Relaxed structures: P42/nmc HfO2(101) on Cmce LaOS(110)

4 cells of HfO2(101) on 2 of LaOS(110), with [1-1-1] along [1-10]; the film is strained by +0.4% and −4.5% in the plane and +3.6% along its normal. The learned potential PET-MAD placed the film on the substrate, for up to three pairs of terminations. DFT then relaxed up to 6 Å on each side of the interface, with the rest of the substrate held and the rest of the film rigid, and the same atoms of each slab alone.

The interface (56 Hf, 28 La, 140 O and 28 S atoms), relaxed in r2SCAN+rVV10:
252
Lattice="0 7.23 0 -11.8452 0 0 0 0 53.76" pbc="T T F"
S -8.017 0.259 6.807
S -2.094 0.259 6.807
La -11.835 5.305 7.144
La -5.913 5.305 7.144
O -7.3 3.823 7.801
O -1.377 3.823 7.801
O -10.489 3.751 7.869
O -4.566 3.751 7.869
S -9.521 7.078 8.234
S -3.599 7.078 8.234
La -5.96 2.023 8.572
La -0.038 2.023 8.572
La -8.891 4.139 9.483
La -2.968 4.139 9.483
S -6.635 6.43 9.735
S -0.712 6.43 9.735
O -10.376 2.421 10.43
O -4.453 2.421 10.43
O -7.408 2.459 10.359
O -1.486 2.459 10.359
S -11.066 5.774 11.073
S -5.143 5.774 11.073
La -8.893 0.781 11.257
La -2.97 0.781 11.257
La -5.923 2.924 12.214
La 0 2.924 12.214
S -8.143 5.163 12.41
S -2.221 5.163 12.41
O -10.364 1.231 13.114
O -4.442 1.231 13.114
O -7.403 1.258 13.055
O -1.481 1.258 13.055
S -9.624 4.556 13.759
S -3.702 4.556 13.759
La -5.923 6.795 13.954
La 0 6.795 13.954
La -8.884 1.709 14.918
La -2.961 1.709 14.918
S -6.663 3.948 15.113
S -0.741 3.948 15.113
O -10.364 0.016 15.817
O -7.403 0.043 15.758
O -4.442 0.016 15.817
O -1.481 0.043 15.758
S -11.104 3.342 16.462
S -5.182 3.342 16.462
La -8.884 5.58 16.657
La -2.961 5.58 16.657
La -5.923 0.494 17.621
La 0 0.494 17.621
S -8.143 2.733 17.816
S -2.221 2.733 17.816
O -10.364 6.032 18.52
O -4.442 6.032 18.52
O -7.403 6.058 18.461
O -1.481 6.058 18.461
S -9.624 2.127 19.165
S -3.702 2.127 19.165
La -5.923 4.365 19.361
La 0 4.365 19.361
La -8.884 6.504 20.322
La -2.957 6.499 20.312
S -6.678 1.479 20.606
S -0.783 1.496 20.572
O -1.476 4.886 21.119
O -10.37 4.849 21.19
O -4.447 4.814 21.216
O -7.391 4.864 21.167
S -5.106 0.8 21.829
S -11.088 0.912 21.877
La -2.951 3.168 22.097
La -8.912 3.181 22.151
La -5.902 5.2 23.041
La -11.842 5.321 22.968
S -8.278 0.187 23.39
S -2.327 0.233 23.568
O -1.389 3.668 23.685
O -7.27 3.502 23.75
O -4.522 3.452 23.786
O -10.475 3.598 23.791
La -5.89 1.892 24.403
La -0.069 2.138 24.576
S -9.803 6.937 24.746
S -3.694 6.616 24.937
O -4.873 1.865 26.618
O -1.654 2.599 26.566
O -7.32 6.473 26.67
O -10.712 1.936 26.865
O -10.448 4.947 26.946
O -4.619 5.008 27.017
O -7.448 3.43 27.204
O -1.45 7.022 27.249
Hf -9.227 6.793 27.267
Hf -3.444 3.155 27.38
Hf -3.417 6.534 27.659
Hf -9.478 3.244 27.795
Hf -6.477 5.118 27.849
Hf -0.572 1.535 27.948
Hf -6.38 1.708 27.996
Hf -0.311 5.39 27.998
O -8.428 1.274 28.051
O -2.341 4.818 28.064
O -11.043 7.023 28.449
O -5.447 7.125 28.526
O -2.674 1.798 28.745
O -5.193 3.183 28.729
O -11.602 3.486 28.738
O -8.548 5.377 28.704
O -9.302 3.071 29.835
O -3.335 6.635 29.778
O -6.317 5.084 29.942
O -0.445 1.404 30.025
O -6.591 1.74 30.111
O -0.6 5.512 30.092
O -3.478 3.61 30.521
O -9.412 7.202 30.468
Hf -5.345 7.016 30.647
Hf -2.443 1.76 30.796
Hf -11.288 3.431 30.776
Hf -8.34 5.364 30.77
Hf -5.438 3.397 30.875
Hf -8.406 1.594 31.022
Hf -2.466 5.248 31.019
Hf -11.343 7.053 30.955
O -4.388 1.423 31.355
O -10.286 5.057 31.41
O -1.31 3.345 31.499
O -7.221 6.914 31.49
O -1.635 0.031 31.806
O -10.476 1.862 31.814
O -7.524 3.648 31.762
O -4.535 5.521 31.8
O -8.25 1.531 33.031
O -5.288 3.339 33.031
O -2.327 5.146 33.031
O -11.211 6.954 33.031
O -5.499 0.087 33.334
O -2.538 1.895 33.334
O -11.422 3.702 33.334
O -8.461 5.51 33.334
Hf -10.326 1.773 33.877
Hf -7.364 3.581 33.877
Hf -4.403 5.388 33.877
Hf -1.442 7.196 33.877
Hf -4.449 1.695 34.01
Hf -1.487 3.503 34.01
Hf -10.371 5.31 34.01
Hf -7.41 7.118 34.01
O -0.39 1.573 34.552
O -9.274 3.381 34.552
O -6.312 5.188 34.552
O -3.351 6.996 34.552
O -9.483 0.13 34.854
O -6.522 1.938 34.854
O -3.56 3.745 34.854
O -0.599 5.553 34.854
O -4.33 1.583 36.069
O -1.369 3.391 36.069
O -10.253 5.199 36.069
O -7.291 7.006 36.069
O -1.58 0.14 36.372
O -10.463 1.947 36.372
O -7.502 3.755 36.372
O -4.541 5.562 36.372
Hf -9.367 0.018 36.914
Hf -6.406 1.826 36.914
Hf -3.445 3.633 36.914
Hf -0.483 5.441 36.914
Hf -0.529 1.748 37.047
Hf -9.413 3.555 37.047
Hf -6.451 5.363 37.047
Hf -3.49 7.17 37.047
O -8.315 1.626 37.59
O -5.354 3.433 37.59
O -2.393 5.241 37.59
O -11.276 7.048 37.59
O -5.563 0.182 37.892
O -2.602 1.99 37.892
O -11.486 3.797 37.892
O -8.524 5.605 37.892
O -0.41 1.636 39.107
O -9.294 3.443 39.107
O -6.333 5.251 39.107
O -3.372 7.059 39.107
O -9.505 0.192 39.41
O -6.544 2 39.41
O -3.582 3.807 39.41
O -0.621 5.615 39.41
Hf -5.447 0.07 39.952
Hf -2.486 1.878 39.952
Hf -11.37 3.686 39.952
Hf -8.409 5.493 39.952
Hf -8.454 1.8 40.085
Hf -5.493 3.608 40.085
Hf -2.532 5.415 40.085
Hf -11.415 7.223 40.085
O -4.395 1.678 40.628
O -1.434 3.486 40.628
O -10.318 5.293 40.628
O -7.357 7.101 40.628
O -1.643 0.235 40.93
O -10.527 2.042 40.93
O -7.566 3.85 40.93
O -4.605 5.657 40.93
O -8.308 1.728 42.147
O -5.347 3.535 42.147
O -2.386 5.343 42.147
O -11.27 7.15 42.147
O -5.544 0.263 42.433
O -2.582 2.07 42.433
O -11.466 3.878 42.433
O -8.505 5.685 42.433
Hf -1.492 0.126 43.017
Hf -10.376 1.933 43.017
Hf -7.415 3.741 43.017
Hf -4.454 5.548 43.017
Hf -7.459 0.084 43.095
Hf -4.498 1.892 43.095
Hf -1.537 3.699 43.095
Hf -10.421 5.506 43.095
O -0.455 1.76 43.698
O -9.339 3.568 43.698
O -6.378 5.375 43.698
O -3.417 7.183 43.698
O -9.48 0.318 43.964
O -6.519 2.126 43.964
O -3.558 3.933 43.964
O -0.597 5.741 43.964
O -7.255 0.035 45.143
O -4.294 1.843 45.143
O -1.333 3.65 45.143
O -10.217 5.458 45.143
O -1.604 0.312 45.383
O -10.488 2.12 45.383
O -7.527 3.927 45.383
O -4.565 5.735 45.383
Hf -3.575 0.108 46.017
Hf -0.614 1.915 46.017
Hf -9.497 3.723 46.017
Hf -6.536 5.53 46.017
Hf -9.34 0.162 46.055
Hf -6.379 1.97 46.055
Hf -3.418 3.777 46.055
Hf -0.456 5.585 46.055
O -11.298 0.065 46.763
O -8.336 1.872 46.763
O -5.375 3.68 46.763
O -2.414 5.487 46.763
O -5.391 0.414 46.983
O -2.43 2.221 46.983
O -11.314 4.029 46.983
O -8.352 5.836 46.983

The strained slab of P42/nmc HfO2(101) alone (56 Hf and 112 O atoms), relaxed in r2SCAN+rVV10:
168
Lattice="0 7.23 0 -11.8452 0 0 0 0 33.6" pbc="T T F"
O -1.569 2.849 6.677
O -7.493 6.475 6.682
O -4.455 1.395 6.947
O -10.381 5.013 6.946
O -10.436 1.69 7.019
O -4.525 5.305 7.011
O -7.463 3.426 7.214
O -1.538 7.045 7.212
Hf -3.316 3.274 7.56
Hf -9.239 6.902 7.567
Hf -0.52 1.561 7.845
Hf -9.463 3.311 7.803
Hf -6.445 5.177 7.843
Hf -3.539 6.912 7.801
Hf -6.303 1.731 7.971
Hf -0.382 5.349 7.969
O -8.275 1.236 8.402
O -2.359 4.857 8.377
O -5.223 3.315 8.534
O -11.146 6.931 8.537
O -11.545 3.484 8.668
O -5.619 7.097 8.669
O -2.594 1.808 8.776
O -8.522 5.42 8.774
O -9.286 3.164 9.838
O -3.362 6.775 9.837
O -0.405 1.44 9.965
O -6.329 5.054 9.962
O -6.483 1.83 10.123
O -0.567 5.446 10.118
O -3.499 3.588 10.457
O -9.424 7.2 10.461
Hf -2.42 1.737 10.822
Hf -11.292 3.445 10.751
Hf -8.345 5.35 10.821
Hf -5.369 7.062 10.751
Hf -8.39 1.613 10.924
Hf -5.432 3.445 10.903
Hf -2.469 5.229 10.929
Hf -11.356 7.057 10.903
O -4.354 1.438 11.433
O -10.281 5.054 11.432
O -1.322 3.334 11.482
O -7.244 6.948 11.479
O -1.605 0.026 11.762
O -10.451 1.885 11.771
O -7.527 3.642 11.761
O -4.53 5.499 11.772
O -8.244 1.534 12.989
O -5.282 3.342 12.989
O -2.321 5.149 12.989
O -11.205 6.957 12.989
O -5.493 0.09 13.292
O -2.532 1.898 13.292
O -11.416 3.706 13.292
O -8.454 5.513 13.292
Hf -10.319 1.776 13.834
Hf -7.358 3.584 13.834
Hf -4.397 5.391 13.834
Hf -1.436 7.199 13.834
Hf -4.442 1.699 13.967
Hf -1.481 3.506 13.967
Hf -10.365 5.314 13.967
Hf -7.404 7.121 13.967
O -0.384 1.577 14.51
O -9.267 3.384 14.51
O -6.306 5.191 14.51
O -3.345 6.999 14.51
O -9.477 0.133 14.812
O -6.516 1.941 14.812
O -3.554 3.748 14.812
O -0.593 5.556 14.812
O -4.324 1.587 16.027
O -1.363 3.394 16.027
O -10.246 5.202 16.027
O -7.285 7.009 16.027
O -1.573 0.143 16.329
O -10.457 1.95 16.329
O -7.496 3.758 16.329
O -4.535 5.565 16.329
Hf -9.361 0.021 16.872
Hf -6.4 1.829 16.872
Hf -3.438 3.636 16.872
Hf -0.477 5.444 16.872
Hf -0.523 1.751 17.005
Hf -9.406 3.559 17.005
Hf -6.445 5.366 17.005
Hf -3.484 7.174 17.005
O -8.309 1.629 17.547
O -5.348 3.436 17.547
O -2.386 5.244 17.547
O -11.27 7.051 17.547
O -5.557 0.186 17.85
O -2.596 1.993 17.85
O -11.48 3.801 17.85
O -8.518 5.608 17.85
O -0.404 1.639 19.065
O -9.288 3.447 19.065
O -6.327 5.254 19.065
O -3.365 7.062 19.065
O -9.499 0.195 19.367
O -6.538 2.003 19.367
O -3.576 3.81 19.367
O -0.615 5.618 19.367
Hf -5.441 0.074 19.91
Hf -2.48 1.881 19.91
Hf -11.364 3.689 19.91
Hf -8.403 5.496 19.91
Hf -8.448 1.804 20.043
Hf -5.487 3.611 20.043
Hf -2.526 5.418 20.043
Hf -11.409 7.226 20.043
O -4.389 1.681 20.585
O -1.428 3.489 20.585
O -10.312 5.296 20.585
O -7.351 7.104 20.585
O -1.637 0.238 20.888
O -10.521 2.046 20.888
O -7.56 3.853 20.888
O -4.599 5.661 20.888
O -8.302 1.731 22.105
O -5.341 3.538 22.105
O -2.38 5.346 22.105
O -11.264 7.154 22.105
O -5.538 0.266 22.39
O -2.576 2.074 22.39
O -11.46 3.881 22.39
O -8.499 5.689 22.39
Hf -1.486 0.129 22.975
Hf -10.37 1.936 22.975
Hf -7.409 3.744 22.975
Hf -4.448 5.551 22.975
Hf -7.453 0.087 23.053
Hf -4.492 1.895 23.053
Hf -1.531 3.702 23.053
Hf -10.414 5.51 23.053
O -0.449 1.764 23.656
O -9.333 3.571 23.656
O -6.372 5.379 23.656
O -3.411 7.186 23.656
O -9.474 0.322 23.922
O -6.513 2.129 23.922
O -3.552 3.937 23.922
O -0.591 5.744 23.922
O -7.249 0.039 25.101
O -4.288 1.846 25.101
O -1.327 3.654 25.101
O -10.21 5.461 25.101
O -1.598 0.315 25.341
O -10.482 2.123 25.341
O -7.52 3.93 25.341
O -4.559 5.738 25.341
Hf -3.569 0.111 25.975
Hf -9.334 0.166 26.012
Hf -0.607 1.919 25.975
Hf -6.373 1.973 26.012
Hf -9.491 3.726 25.975
Hf -3.412 3.78 26.012
Hf -6.53 5.534 25.975
Hf -0.45 5.588 26.012
O -11.292 0.068 26.721
O -8.33 1.876 26.721
O -5.369 3.683 26.721
O -2.408 5.491 26.721
O -5.385 0.417 26.94
O -2.424 2.225 26.94
O -11.308 4.032 26.94
O -8.346 5.84 26.94
